Relaxed structures from a DFT study of the Ti vacancy on Si/Ti-terminated C49 TiSi2(001)

They can include metastable forms and reference structures, such as a clean host or a free molecule. Learned potentials proposed many of the starting structures, and made any amorphous part.

A slab (Si96Ti47), relaxed in r2SCAN with the first 72 atoms held:
143
Lattice="-7.0539 13.514 0 -14.1078 0 0 0 0 24" pbc="T T F"
Si -12.344 0.788 6.5
Si -8.817 0.788 6.5
Si -5.29 0.788 6.5
Si -1.763 0.788 6.5
Si -14.108 3.374 6.5
Si -10.581 3.374 6.5
Si -7.054 3.374 6.5
Si -3.527 3.374 6.5
Ti -15.871 5.363 6.5
Ti -12.344 5.363 6.5
Ti -8.817 5.363 6.5
Ti -5.29 5.363 6.5
Si -17.635 7.545 6.5
Si -14.108 7.545 6.5
Si -10.581 7.545 6.5
Si -7.054 7.545 6.5
Si -15.871 10.132 6.5
Si -12.344 10.132 6.5
Si -8.817 10.132 6.5
Si -5.29 10.132 6.5
Ti -17.635 12.12 6.5
Ti -14.108 12.12 6.5
Ti -10.581 12.12 6.5
Ti -7.054 12.12 6.5
Ti -14.108 1.394 8.283
Ti -10.581 1.394 8.283
Ti -7.054 1.394 8.283
Ti -3.527 1.394 8.283
Si -15.871 3.382 8.283
Si -12.344 3.382 8.283
Si -8.817 3.382 8.283
Si -5.29 3.382 8.283
Si -14.108 5.969 8.283
Si -10.581 5.969 8.283
Si -7.054 5.969 8.283
Si -3.527 5.969 8.283
Ti -15.871 8.151 8.283
Ti -12.344 8.151 8.283
Ti -8.817 8.151 8.283
Ti -5.29 8.151 8.283
Si -17.635 10.139 8.283
Si -14.108 10.139 8.283
Si -10.581 10.139 8.283
Si -7.054 10.139 8.283
Si -19.398 12.726 8.283
Si -15.871 12.726 8.283
Si -12.344 12.726 8.283
Si -8.817 12.726 8.283
Si -12.344 0.788 10.065
Si -8.817 0.788 10.065
Si -5.29 0.788 10.065
Si -1.763 0.788 10.065
Si -14.108 3.374 10.065
Si -10.581 3.374 10.065
Si -7.054 3.374 10.065
Si -3.527 3.374 10.065
Ti -15.871 5.363 10.065
Ti -12.344 5.363 10.065
Ti -8.817 5.363 10.065
Ti -5.29 5.363 10.065
Si -17.635 7.545 10.065
Si -14.108 7.545 10.065
Si -10.581 7.545 10.065
Si -7.054 7.545 10.065
Si -15.871 10.132 10.065
Si -12.344 10.132 10.065
Si -8.817 10.132 10.065
Si -5.29 10.132 10.065
Ti -17.635 12.12 10.065
Ti -14.108 12.12 10.065
Ti -10.581 12.12 10.065
Ti -7.054 12.12 10.065
Ti -14.107 1.389 11.84
Ti -10.581 1.383 11.843
Si -12.349 3.399 11.839
Si -1.765 3.382 11.847
Si -14.103 5.951 11.824
Si -3.511 5.955 11.819
Ti -15.869 8.15 11.835
Ti -8.805 8.138 11.841
Ti -5.3 8.13 11.838
Si -14.13 10.153 11.844
Ti -7.051 1.391 11.865
Ti -3.538 1.386 11.862
Si -8.811 3.406 11.863
Si -5.297 3.394 11.867
Si -10.585 6.047 11.888
Si -7.063 6.049 11.909
Ti -12.326 8.14 11.859
Si -17.68 10.142 11.889
Si -10.567 10.164 11.878
Si -7.028 10.151 11.889
Si -19.402 12.711 11.857
Si -15.883 12.721 11.856
Si -12.345 12.704 11.851
Si -8.808 12.696 11.859
Si -12.352 0.783 13.606
Si -8.826 0.776 13.624
Si -1.762 0.774 13.623
Ti -15.855 5.384 13.602
Ti -12.362 5.396 13.601
Ti -8.879 5.382 13.646
Ti -5.239 5.416 13.585
Si -17.603 7.524 13.597
Si -14.106 7.499 13.602
Si -8.785 10.011 13.569
Si -12.367 10.102 13.594
Si -5.28 0.682 13.664
Si -14.1 3.396 13.673
Si -10.595 3.398 13.661
Si -7.066 3.432 13.742
Si -3.527 3.401 13.694
Si -15.901 10.139 13.651
Ti -17.657 12.143 13.694
Ti -14.142 12.147 13.654
Ti -10.559 12.146 13.669
Ti -7.06 12.17 13.664
Si -10.447 7.573 13.793
Si -7.143 7.566 13.767
Si -5.364 10.066 13.752
Ti -7.066 1.346 15.333
Ti -14.09 1.422 15.319
Ti -10.59 1.392 15.313
Ti -3.516 1.417 15.32
Ti -5.202 7.955 15.302
Ti -15.848 8.136 15.299
Ti -12.409 8.118 15.336
Si -15.849 3.404 15.382
Si -12.328 3.434 15.38
Si -8.887 3.394 15.389
Si -17.635 10.071 15.376
Si -14.162 10.141 15.36
Si -5.312 3.383 15.45
Si -14.098 6.117 15.503
Si -3.306 6.066 15.519
Si -15.89 12.906 15.519
Si -19.419 12.985 15.533
Si -10.69 6.096 15.566
Si -12.29 12.895 15.645
Si -8.802 13.053 15.636
Si -11.402 10.589 15.729
Si -9.013 10.739 15.735
Si -5.458 5.573 16.289

A slab (Si96Ti47), relaxed in r2SCAN with the first 72 atoms held:
143
Lattice="-7.0539 13.514 0 -14.1078 0 0 0 0 24" pbc="T T F"
Si -12.344 0.788 6.5
Si -8.817 0.788 6.5
Si -5.29 0.788 6.5
Si -1.763 0.788 6.5
Si -14.108 3.374 6.5
Si -10.581 3.374 6.5
Si -7.054 3.374 6.5
Si -3.527 3.374 6.5
Ti -15.871 5.363 6.5
Ti -12.344 5.363 6.5
Ti -8.817 5.363 6.5
Ti -5.29 5.363 6.5
Si -17.635 7.545 6.5
Si -14.108 7.545 6.5
Si -10.581 7.545 6.5
Si -7.054 7.545 6.5
Si -15.871 10.132 6.5
Si -12.344 10.132 6.5
Si -8.817 10.132 6.5
Si -5.29 10.132 6.5
Ti -17.635 12.12 6.5
Ti -14.108 12.12 6.5
Ti -10.581 12.12 6.5
Ti -7.054 12.12 6.5
Ti -14.108 1.394 8.283
Ti -10.581 1.394 8.283
Ti -7.054 1.394 8.283
Ti -3.527 1.394 8.283
Si -15.871 3.382 8.283
Si -12.344 3.382 8.283
Si -8.817 3.382 8.283
Si -5.29 3.382 8.283
Si -14.108 5.969 8.283
Si -10.581 5.969 8.283
Si -7.054 5.969 8.283
Si -3.527 5.969 8.283
Ti -15.871 8.151 8.283
Ti -12.344 8.151 8.283
Ti -8.817 8.151 8.283
Ti -5.29 8.151 8.283
Si -17.635 10.139 8.283
Si -14.108 10.139 8.283
Si -10.581 10.139 8.283
Si -7.054 10.139 8.283
Si -19.398 12.726 8.283
Si -15.871 12.726 8.283
Si -12.344 12.726 8.283
Si -8.817 12.726 8.283
Si -12.344 0.788 10.065
Si -8.817 0.788 10.065
Si -5.29 0.788 10.065
Si -1.763 0.788 10.065
Si -14.108 3.374 10.065
Si -10.581 3.374 10.065
Si -7.054 3.374 10.065
Si -3.527 3.374 10.065
Ti -15.871 5.363 10.065
Ti -12.344 5.363 10.065
Ti -8.817 5.363 10.065
Ti -5.29 5.363 10.065
Si -17.635 7.545 10.065
Si -14.108 7.545 10.065
Si -10.581 7.545 10.065
Si -7.054 7.545 10.065
Si -15.871 10.132 10.065
Si -12.344 10.132 10.065
Si -8.817 10.132 10.065
Si -5.29 10.132 10.065
Ti -17.635 12.12 10.065
Ti -14.108 12.12 10.065
Ti -10.581 12.12 10.065
Ti -7.054 12.12 10.065
Si -10.568 5.973 11.826
Si -7.066 5.973 11.826
Ti -15.871 8.139 11.824
Ti -8.817 8.15 11.849
Si -10.582 10.145 11.849
Si -7.053 10.145 11.849
Si -8.817 12.716 11.849
Ti -14.101 1.389 11.857
Ti -10.589 1.384 11.858
Ti -7.046 1.384 11.858
Ti -3.534 1.389 11.857
Si -15.871 3.407 11.863
Si -12.346 3.4 11.858
Si -8.817 3.381 11.85
Si -5.288 3.4 11.858
Si -14.107 6.06 11.899
Si -3.527 6.059 11.899
Ti -12.357 8.138 11.852
Ti -5.278 8.138 11.852
Si -17.627 10.143 11.857
Si -14.116 10.143 11.857
Si -19.388 12.702 11.855
Si -15.871 12.691 11.859
Si -12.354 12.702 11.855
Si -12.341 0.728 13.63
Si -5.293 0.728 13.63
Si -8.817 0.761 13.618
Si -1.764 0.775 13.611
Ti -15.871 5.391 13.607
Ti -12.301 5.414 13.587
Ti -8.817 5.368 13.594
Ti -5.333 5.414 13.587
Si -10.573 7.529 13.612
Si -7.061 7.529 13.612
Si -14.105 3.429 13.708
Si -10.585 3.392 13.695
Si -7.05 3.392 13.695
Si -3.53 3.429 13.708
Si -15.871 10.002 13.736
Si -12.34 10.108 13.678
Si -5.294 10.108 13.678
Si -8.817 10.158 13.674
Ti -17.615 12.109 13.697
Ti -14.128 12.109 13.697
Ti -10.583 12.143 13.667
Ti -7.052 12.143 13.667
Si -17.493 7.588 13.796
Si -14.249 7.588 13.796
Ti -14.125 1.368 15.313
Ti -10.572 1.368 15.319
Ti -7.063 1.368 15.319
Ti -3.51 1.368 15.313
Ti -12.307 8.064 15.32
Ti -5.328 8.064 15.32
Ti -8.817 8.162 15.31
Si -15.871 3.404 15.383
Si -12.364 3.389 15.444
Si -8.817 3.387 15.39
Si -5.27 3.389 15.444
Si -17.679 9.948 15.368
Si -14.063 9.948 15.368
Si -10.572 10.127 15.375
Si -7.063 10.127 15.375
Si -10.39 6.104 15.541
Si -7.244 6.104 15.542
Si -19.394 12.915 15.546
Si -15.871 12.923 15.524
Si -12.348 12.914 15.546
Si -8.817 12.898 15.501
Si -12.539 5.592 16.285
Si -5.094 5.592 16.284

A slab (Si96Ti47), relaxed in r2SCAN with the first 72 atoms held:
143
Lattice="-7.0539 13.514 0 -14.1078 0 0 0 0 24" pbc="T T F"
Si -12.344 0.788 6.5
Si -8.817 0.788 6.5
Si -5.29 0.788 6.5
Si -1.763 0.788 6.5
Si -14.108 3.374 6.5
Si -10.581 3.374 6.5
Si -7.054 3.374 6.5
Si -3.527 3.374 6.5
Ti -15.871 5.363 6.5
Ti -12.344 5.363 6.5
Ti -8.817 5.363 6.5
Ti -5.29 5.363 6.5
Si -17.635 7.545 6.5
Si -14.108 7.545 6.5
Si -10.581 7.545 6.5
Si -7.054 7.545 6.5
Si -15.871 10.132 6.5
Si -12.344 10.132 6.5
Si -8.817 10.132 6.5
Si -5.29 10.132 6.5
Ti -17.635 12.12 6.5
Ti -14.108 12.12 6.5
Ti -10.581 12.12 6.5
Ti -7.054 12.12 6.5
Ti -14.108 1.394 8.283
Ti -10.581 1.394 8.283
Ti -7.054 1.394 8.283
Ti -3.527 1.394 8.283
Si -15.871 3.382 8.283
Si -12.344 3.382 8.283
Si -8.817 3.382 8.283
Si -5.29 3.382 8.283
Si -14.108 5.969 8.283
Si -10.581 5.969 8.283
Si -7.054 5.969 8.283
Si -3.527 5.969 8.283
Ti -15.871 8.151 8.283
Ti -12.344 8.151 8.283
Ti -8.817 8.151 8.283
Ti -5.29 8.151 8.283
Si -17.635 10.139 8.283
Si -14.108 10.139 8.283
Si -10.581 10.139 8.283
Si -7.054 10.139 8.283
Si -19.398 12.726 8.283
Si -15.871 12.726 8.283
Si -12.344 12.726 8.283
Si -8.817 12.726 8.283
Si -12.344 0.788 10.065
Si -8.817 0.788 10.065
Si -5.29 0.788 10.065
Si -1.763 0.788 10.065
Si -14.108 3.374 10.065
Si -10.581 3.374 10.065
Si -7.054 3.374 10.065
Si -3.527 3.374 10.065
Ti -15.871 5.363 10.065
Ti -12.344 5.363 10.065
Ti -8.817 5.363 10.065
Ti -5.29 5.363 10.065
Si -17.635 7.545 10.065
Si -14.108 7.545 10.065
Si -10.581 7.545 10.065
Si -7.054 7.545 10.065
Si -15.871 10.132 10.065
Si -12.344 10.132 10.065
Si -8.817 10.132 10.065
Si -5.29 10.132 10.065
Ti -17.635 12.12 10.065
Ti -14.108 12.12 10.065
Ti -10.581 12.12 10.065
Ti -7.054 12.12 10.065
Ti -3.526 1.385 11.848
Si -7.039 5.96 11.826
Si -3.521 5.976 11.848
Ti -12.338 8.139 11.806
Ti -8.83 8.137 11.841
Ti -5.288 8.149 11.844
Si -7.079 10.146 11.838
Ti -14.107 1.379 11.854
Ti -10.579 1.389 11.868
Ti -7.061 1.4 11.861
Si -15.873 3.404 11.853
Si -12.346 3.401 11.867
Si -8.826 3.403 11.865
Si -5.289 3.394 11.851
Si -14.114 6.045 11.89
Si -10.589 6.051 11.894
Ti -15.845 8.126 11.864
Si -10.618 10.141 11.885
Si -17.623 10.151 11.875
Si -14.069 10.156 11.86
Si -19.398 12.708 11.858
Si -15.858 12.714 11.858
Si -12.34 12.697 11.859
Si -8.834 12.715 11.863
Si -15.82 10.069 13.528
Si -8.817 0.741 13.643
Si -5.293 0.777 13.61
Si -1.77 0.766 13.624
Ti -15.886 5.414 13.644
Ti -12.393 5.398 13.637
Ti -8.79 5.432 13.588
Ti -5.276 5.395 13.622
Si -17.639 7.549 13.638
Si -7.049 7.517 13.607
Si -5.316 10.12 13.585
Si -12.333 0.717 13.656
Si -14.126 3.391 13.686
Si -10.59 3.445 13.736
Si -7.059 3.422 13.697
Si -3.529 3.395 13.69
Si -12.391 10 13.717
Si -8.854 10.1 13.65
Ti -17.609 12.127 13.675
Ti -10.605 12.117 13.71
Ti -7.094 12.144 13.666
Ti -14.092 12.153 13.659
Si -13.907 7.637 13.763
Si -10.716 7.58 13.776
Ti -14.114 1.363 15.322
Ti -10.589 1.402 15.33
Ti -7.024 1.418 15.32
Ti -3.527 1.382 15.319
Ti -15.847 8.043 15.322
Ti -8.777 8.06 15.316
Ti -5.348 8.175 15.312
Si -10.577 9.895 15.345
Si -12.402 3.384 15.386
Si -5.279 3.409 15.392
Si -1.773 3.398 15.383
Si -7.114 10.13 15.358
Si -8.834 3.416 15.453
Si -14.113 6.149 15.522
Si -3.564 6.181 15.534
Si -8.826 12.919 15.534
Si -12.355 12.969 15.532
Si -6.864 6.103 15.554
Si -19.366 12.9 15.644
Si -18.516 10.61 15.748
Si -16.099 10.714 15.742
Si -15.829 13.048 15.671
Si -9.004 5.606 16.309

A slab (Si96Ti47), relaxed in r2SCAN with the first 72 atoms held:
143
Lattice="-7.0539 13.514 0 -14.1078 0 0 0 0 24" pbc="T T F"
Si -12.344 0.788 6.5
Si -8.817 0.788 6.5
Si -5.29 0.788 6.5
Si -1.763 0.788 6.5
Si -14.108 3.374 6.5
Si -10.581 3.374 6.5
Si -7.054 3.374 6.5
Si -3.527 3.374 6.5
Ti -15.871 5.363 6.5
Ti -12.344 5.363 6.5
Ti -8.817 5.363 6.5
Ti -5.29 5.363 6.5
Si -17.635 7.545 6.5
Si -14.108 7.545 6.5
Si -10.581 7.545 6.5
Si -7.054 7.545 6.5
Si -15.871 10.132 6.5
Si -12.344 10.132 6.5
Si -8.817 10.132 6.5
Si -5.29 10.132 6.5
Ti -17.635 12.12 6.5
Ti -14.108 12.12 6.5
Ti -10.581 12.12 6.5
Ti -7.054 12.12 6.5
Ti -14.108 1.394 8.283
Ti -10.581 1.394 8.283
Ti -7.054 1.394 8.283
Ti -3.527 1.394 8.283
Si -15.871 3.382 8.283
Si -12.344 3.382 8.283
Si -8.817 3.382 8.283
Si -5.29 3.382 8.283
Si -14.108 5.969 8.283
Si -10.581 5.969 8.283
Si -7.054 5.969 8.283
Si -3.527 5.969 8.283
Ti -15.871 8.151 8.283
Ti -12.344 8.151 8.283
Ti -8.817 8.151 8.283
Ti -5.29 8.151 8.283
Si -17.635 10.139 8.283
Si -14.108 10.139 8.283
Si -10.581 10.139 8.283
Si -7.054 10.139 8.283
Si -19.398 12.726 8.283
Si -15.871 12.726 8.283
Si -12.344 12.726 8.283
Si -8.817 12.726 8.283
Si -12.344 0.788 10.065
Si -8.817 0.788 10.065
Si -5.29 0.788 10.065
Si -1.763 0.788 10.065
Si -14.108 3.374 10.065
Si -10.581 3.374 10.065
Si -7.054 3.374 10.065
Si -3.527 3.374 10.065
Ti -15.871 5.363 10.065
Ti -12.344 5.363 10.065
Ti -8.817 5.363 10.065
Ti -5.29 5.363 10.065
Si -17.635 7.545 10.065
Si -14.108 7.545 10.065
Si -10.581 7.545 10.065
Si -7.054 7.545 10.065
Si -15.871 10.132 10.065
Si -12.344 10.132 10.065
Si -8.817 10.132 10.065
Si -5.29 10.132 10.065
Ti -17.635 12.12 10.065
Ti -14.108 12.12 10.065
Ti -10.581 12.12 10.065
Ti -7.054 12.12 10.065
Ti -14.11 1.383 11.846
Ti -3.531 1.396 11.843
Si -12.353 3.392 11.849
Si -8.811 3.379 11.835
Si -3.533 5.95 11.843
Si -14.115 5.952 11.83
Ti -15.869 8.147 11.837
Ti -8.835 8.133 11.845
Si -17.613 10.157 11.844
Ti -10.583 1.382 11.854
Ti -7.06 1.385 11.852
Si -5.3 3.406 11.862
Si -1.771 3.392 11.854
Si -10.577 6.046 11.906
Si -7.014 6.032 11.854
Ti -12.334 8.136 11.85
Ti -5.295 8.151 11.862
Si -14.065 10.15 11.885
Si -10.607 10.15 11.9
Si -7.066 10.168 11.878
Si -19.402 12.705 11.85
Si -15.865 12.725 11.856
Si -12.346 12.717 11.858
Si -8.832 12.699 11.859
Ti -8.73 5.377 13.526
Si -12.368 0.71 13.648
Si -8.825 0.769 13.628
Si -5.293 0.787 13.616
Si -1.77 0.783 13.618
Ti -12.371 5.385 13.609
Si -17.628 7.512 13.605
Si -14.113 7.522 13.593
Si -8.857 10.015 13.563
Si -19.373 10.123 13.601
Si -14.122 3.386 13.67
Si -10.585 3.397 13.681
Si -7.07 3.411 13.735
Si -3.546 3.407 13.686
Ti -15.866 5.398 13.655
Ti -5.306 5.403 13.653
Si -7.149 7.633 13.688
Si -15.838 10.133 13.661
Si -12.294 10.11 13.744
Ti -7.083 12.149 13.661
Ti -17.608 12.157 13.653
Ti -14.105 12.164 13.684
Ti -10.581 12.177 13.672
Si -10.435 7.378 13.934
Ti -14.112 1.42 15.317
Ti -10.609 1.369 15.316
Ti -7.063 1.39 15.329
Ti -3.549 1.417 15.32
Ti -15.869 8.112 15.289
Ti -12.438 8.075 15.293
Ti -5.208 8.152 15.33
Si -12.372 3.398 15.362
Si -5.3 3.409 15.398
Si -1.782 3.383 15.375
Si -8.91 3.457 15.424
Si -17.567 10.146 15.356
Si -14.106 10.111 15.38
Si -14.063 6.102 15.484
Si -3.527 6.136 15.499
Si -15.89 12.929 15.537
Si -12.349 12.976 15.535
Si -7.104 6.337 15.588
Si -19.47 12.893 15.625
Si -8.834 13.065 15.633
Si -6.269 10.588 15.731
Si -8.656 10.75 15.727
Si -9.516 5.923 15.909

A slab (Si96Ti47), relaxed in r2SCAN with the first 72 atoms held:
143
Lattice="-7.0539 13.514 0 -14.1078 0 0 0 0 24" pbc="T T F"
Si -12.344 0.788 6.5
Si -8.817 0.788 6.5
Si -5.29 0.788 6.5
Si -1.763 0.788 6.5
Si -14.108 3.374 6.5
Si -10.581 3.374 6.5
Si -7.054 3.374 6.5
Si -3.527 3.374 6.5
Ti -15.871 5.363 6.5
Ti -12.344 5.363 6.5
Ti -8.817 5.363 6.5
Ti -5.29 5.363 6.5
Si -17.635 7.545 6.5
Si -14.108 7.545 6.5
Si -10.581 7.545 6.5
Si -7.054 7.545 6.5
Si -15.871 10.132 6.5
Si -12.344 10.132 6.5
Si -8.817 10.132 6.5
Si -5.29 10.132 6.5
Ti -17.635 12.12 6.5
Ti -14.108 12.12 6.5
Ti -10.581 12.12 6.5
Ti -7.054 12.12 6.5
Ti -14.108 1.394 8.283
Ti -10.581 1.394 8.283
Ti -7.054 1.394 8.283
Ti -3.527 1.394 8.283
Si -15.871 3.382 8.283
Si -12.344 3.382 8.283
Si -8.817 3.382 8.283
Si -5.29 3.382 8.283
Si -14.108 5.969 8.283
Si -10.581 5.969 8.283
Si -7.054 5.969 8.283
Si -3.527 5.969 8.283
Ti -15.871 8.151 8.283
Ti -12.344 8.151 8.283
Ti -8.817 8.151 8.283
Ti -5.29 8.151 8.283
Si -17.635 10.139 8.283
Si -14.108 10.139 8.283
Si -10.581 10.139 8.283
Si -7.054 10.139 8.283
Si -19.398 12.726 8.283
Si -15.871 12.726 8.283
Si -12.344 12.726 8.283
Si -8.817 12.726 8.283
Si -12.344 0.788 10.065
Si -8.817 0.788 10.065
Si -5.29 0.788 10.065
Si -1.763 0.788 10.065
Si -14.108 3.374 10.065
Si -10.581 3.374 10.065
Si -7.054 3.374 10.065
Si -3.527 3.374 10.065
Ti -15.871 5.363 10.065
Ti -12.344 5.363 10.065
Ti -8.817 5.363 10.065
Ti -5.29 5.363 10.065
Si -17.635 7.545 10.065
Si -14.108 7.545 10.065
Si -10.581 7.545 10.065
Si -7.054 7.545 10.065
Si -15.871 10.132 10.065
Si -12.344 10.132 10.065
Si -8.817 10.132 10.065
Si -5.29 10.132 10.065
Ti -17.635 12.12 10.065
Ti -14.108 12.12 10.065
Ti -10.581 12.12 10.065
Ti -7.054 12.12 10.065
Ti -10.579 1.382 11.844
Ti -7.054 1.384 11.847
Si -15.873 3.395 11.85
Si -10.577 5.959 11.839
Si -7.06 5.954 11.844
Ti -15.857 8.137 11.847
Ti -12.35 8.138 11.845
Ti -8.813 8.142 11.841
Si -10.579 10.149 11.848
Si -7.053 10.15 11.847
Si -8.816 12.718 11.848
Ti -14.109 1.393 11.858
Ti -3.521 1.384 11.852
Si -12.344 3.403 11.861
Si -8.813 3.393 11.856
Si -5.288 3.397 11.857
Si -14.104 6.063 11.912
Si -3.553 6.056 11.88
Ti -5.286 8.139 11.857
Si -14.116 10.14 11.875
Si -17.623 10.15 11.859
Si -19.393 12.712 11.852
Si -15.866 12.699 11.857
Si -12.351 12.714 11.857
Si -1.76 0.748 13.629
Si -12.333 0.758 13.625
Si -8.815 0.772 13.618
Si -5.295 0.766 13.627
Ti -15.946 5.41 13.589
Ti -12.327 5.407 13.64
Ti -5.3 5.389 13.633
Si -10.572 7.529 13.599
Si -7.053 7.507 13.615
Si -14.115 3.42 13.725
Si -10.576 3.382 13.684
Si -7.05 3.386 13.696
Si -3.528 3.394 13.698
Ti -8.831 5.394 13.654
Si -12.329 10.136 13.676
Si -8.815 10.141 13.683
Si -5.301 10.138 13.664
Ti -17.616 12.13 13.671
Ti -14.121 12.124 13.684
Ti -10.575 12.16 13.654
Ti -7.057 12.156 13.65
Si -17.49 7.67 13.76
Si -15.886 10.021 13.763
Si -14.211 7.515 13.865
Ti -14.087 1.358 15.321
Ti -10.577 1.373 15.316
Ti -7.057 1.372 15.322
Ti -3.533 1.367 15.322
Ti -8.813 8.117 15.303
Ti -5.333 8.131 15.324
Ti -12.243 8.161 15.304
Si -15.853 3.369 15.439
Si -12.314 3.366 15.376
Si -8.814 3.371 15.386
Si -5.285 3.392 15.397
Si -14.057 9.96 15.368
Si -17.724 10.071 15.391
Si -10.557 10.147 15.38
Si -7.068 10.142 15.372
Si -10.612 6.136 15.501
Si -7.071 6.134 15.52
Si -3.627 6.136 15.546
Si -19.372 12.886 15.52
Si -15.872 12.936 15.528
Si -12.35 12.904 15.523
Si -8.809 12.903 15.535
Si -15.526 5.627 16.206

A slab (Si96Ti47), relaxed in r2SCAN with the first 72 atoms held:
143
Lattice="-7.0539 13.514 0 -14.1078 0 0 0 0 24" pbc="T T F"
Si -12.344 0.788 6.5
Si -8.817 0.788 6.5
Si -5.29 0.788 6.5
Si -1.763 0.788 6.5
Si -14.108 3.374 6.5
Si -10.581 3.374 6.5
Si -7.054 3.374 6.5
Si -3.527 3.374 6.5
Ti -15.871 5.363 6.5
Ti -12.344 5.363 6.5
Ti -8.817 5.363 6.5
Ti -5.29 5.363 6.5
Si -17.635 7.545 6.5
Si -14.108 7.545 6.5
Si -10.581 7.545 6.5
Si -7.054 7.545 6.5
Si -15.871 10.132 6.5
Si -12.344 10.132 6.5
Si -8.817 10.132 6.5
Si -5.29 10.132 6.5
Ti -17.635 12.12 6.5
Ti -14.108 12.12 6.5
Ti -10.581 12.12 6.5
Ti -7.054 12.12 6.5
Ti -14.108 1.394 8.283
Ti -10.581 1.394 8.283
Ti -7.054 1.394 8.283
Ti -3.527 1.394 8.283
Si -15.871 3.382 8.283
Si -12.344 3.382 8.283
Si -8.817 3.382 8.283
Si -5.29 3.382 8.283
Si -14.108 5.969 8.283
Si -10.581 5.969 8.283
Si -7.054 5.969 8.283
Si -3.527 5.969 8.283
Ti -15.871 8.151 8.283
Ti -12.344 8.151 8.283
Ti -8.817 8.151 8.283
Ti -5.29 8.151 8.283
Si -17.635 10.139 8.283
Si -14.108 10.139 8.283
Si -10.581 10.139 8.283
Si -7.054 10.139 8.283
Si -19.398 12.726 8.283
Si -15.871 12.726 8.283
Si -12.344 12.726 8.283
Si -8.817 12.726 8.283
Si -12.344 0.788 10.065
Si -8.817 0.788 10.065
Si -5.29 0.788 10.065
Si -1.763 0.788 10.065
Si -14.108 3.374 10.065
Si -10.581 3.374 10.065
Si -7.054 3.374 10.065
Si -3.527 3.374 10.065
Ti -15.871 5.363 10.065
Ti -12.344 5.363 10.065
Ti -8.817 5.363 10.065
Ti -5.29 5.363 10.065
Si -17.635 7.545 10.065
Si -14.108 7.545 10.065
Si -10.581 7.545 10.065
Si -7.054 7.545 10.065
Si -15.871 10.132 10.065
Si -12.344 10.132 10.065
Si -8.817 10.132 10.065
Si -5.29 10.132 10.065
Ti -17.635 12.12 10.065
Ti -14.108 12.12 10.065
Ti -10.581 12.12 10.065
Ti -7.054 12.12 10.065
Si -7.045 5.984 11.834
Si -3.536 5.964 11.821
Ti -15.858 8.138 11.841
Ti -12.346 8.137 11.807
Ti -8.839 8.123 11.848
Si -17.609 10.146 11.834
Ti -14.112 1.381 11.863
Ti -10.576 1.387 11.862
Ti -7.064 1.391 11.86
Ti -3.519 1.395 11.859
Si -15.868 3.401 11.86
Si -12.344 3.398 11.866
Si -8.82 3.408 11.862
Si -5.292 3.39 11.85
Si -10.579 6.047 11.902
Si -14.109 6.053 11.887
Ti -5.294 8.149 11.851
Si -14.066 10.146 11.882
Si -10.614 10.145 11.87
Si -7.069 10.146 11.876
Si -19.399 12.699 11.852
Si -15.855 12.712 11.858
Si -12.349 12.692 11.858
Si -8.833 12.704 11.857
Si -8.864 10.039 13.54
Si -12.359 0.704 13.646
Si -8.817 0.741 13.63
Si -1.766 0.727 13.644
Si -5.285 0.77 13.612
Ti -15.903 5.425 13.585
Ti -12.35 5.381 13.598
Ti -8.766 5.433 13.616
Ti -5.288 5.38 13.598
Si -17.631 7.519 13.601
Si -7.039 7.544 13.646
Si -19.373 10.13 13.584
Si -15.826 10.1 13.645
Si -14.108 3.428 13.707
Si -10.575 3.421 13.718
Si -7.061 3.406 13.699
Si -3.523 3.41 13.695
Si -12.298 10 13.713
Ti -17.595 12.141 13.66
Ti -14.085 12.124 13.704
Ti -7.081 12.12 13.67
Ti -10.595 12.15 13.67
Si -13.965 7.57 13.783
Si -10.757 7.581 13.772
Ti -14.096 1.398 15.312
Ti -10.605 1.358 15.317
Ti -7.048 1.376 15.316
Ti -3.549 1.411 15.321
Ti -8.848 7.977 15.289
Ti -15.904 8.061 15.311
Ti -5.212 8.19 15.307
Si -14.101 9.892 15.337
Si -17.561 10.143 15.346
Si -15.851 3.412 15.444
Si -12.337 3.415 15.386
Si -5.3 3.407 15.394
Si -8.834 3.399 15.46
Si -15.874 12.915 15.543
Si -12.329 12.96 15.531
Si -6.81 6.138 15.577
Si -3.7 6.119 15.554
Si -19.442 12.888 15.635
Si -8.85 13.034 15.678
Si -6.189 10.611 15.752
Si -8.605 10.692 15.759
Si -15.668 5.6 16.301
Si -8.961 5.597 16.323
